Relaxed crystal structures

YScFe4B4 (P4/mmm), relaxed in r2SCAN:
{"group": "P4/mmm", "cell": {"a": 3.422, "c": 9.541}, "sites": [["Y", "1a", 0, 0, 0], ["Sc", "1d", 0.5, 0.5, 0.5], ["Fe", "4i", 0, 0.5, 0.2633], ["B", "2g", 0, 0, 0.4034], ["B", "2h", 0.5, 0.5, 0.1375]]}

Mn3FeBeB3 (Pm), relaxed in r2SCAN:
{"group": "Pm", "cell": {"a": 5.479, "b": 3.002, "c": 4.162, "beta": 90.16}, "sites": [["Mn", "1a", 0.18, 0, 0.125], ["Mn", "1a", 0.6722, 0, 0.3679], ["Fe", "1b", 0.3352, 0.5, 0.6136], ["Mn", "1b", 0.8187, 0.5, 0.8736], ["Be", "1a", 0.0397, 0, 0.6236], ["B", "1a", 0.5354, 0, 0.8748], ["B", "1b", 0.4677, 0.5, 0.1061], ["B", "1b", 0.9624, 0.5, 0.3661]]}

MnFeBeB (Pmc21), relaxed in r2SCAN:
{"group": "Pmc2_1", "cell": {"a": 3.082, "b": 4.218, "c": 5.405}, "sites": [["Mn", "2a", 0, 0.8874, 0.178], ["Fe", "2b", 0.5, 0.3654, 0.3307], ["Be", "2a", 0, 0.3867, 0.0395], ["B", "2b", 0.5, 0.1288, 0.9671]]}

MnFeBeB (Pmn21), relaxed in r2SCAN:
{"group": "Pmn2_1", "cell": {"a": 3.073, "b": 5.397, "c": 4.221}, "sites": [["Fe", "2a", 0, 0.9163, 0.122], ["Mn", "2a", 0, 0.4259, 0.3721], ["Be", "2a", 0, 0.7932, 0.6208], ["B", "2a", 0, 0.2886, 0.868]]}
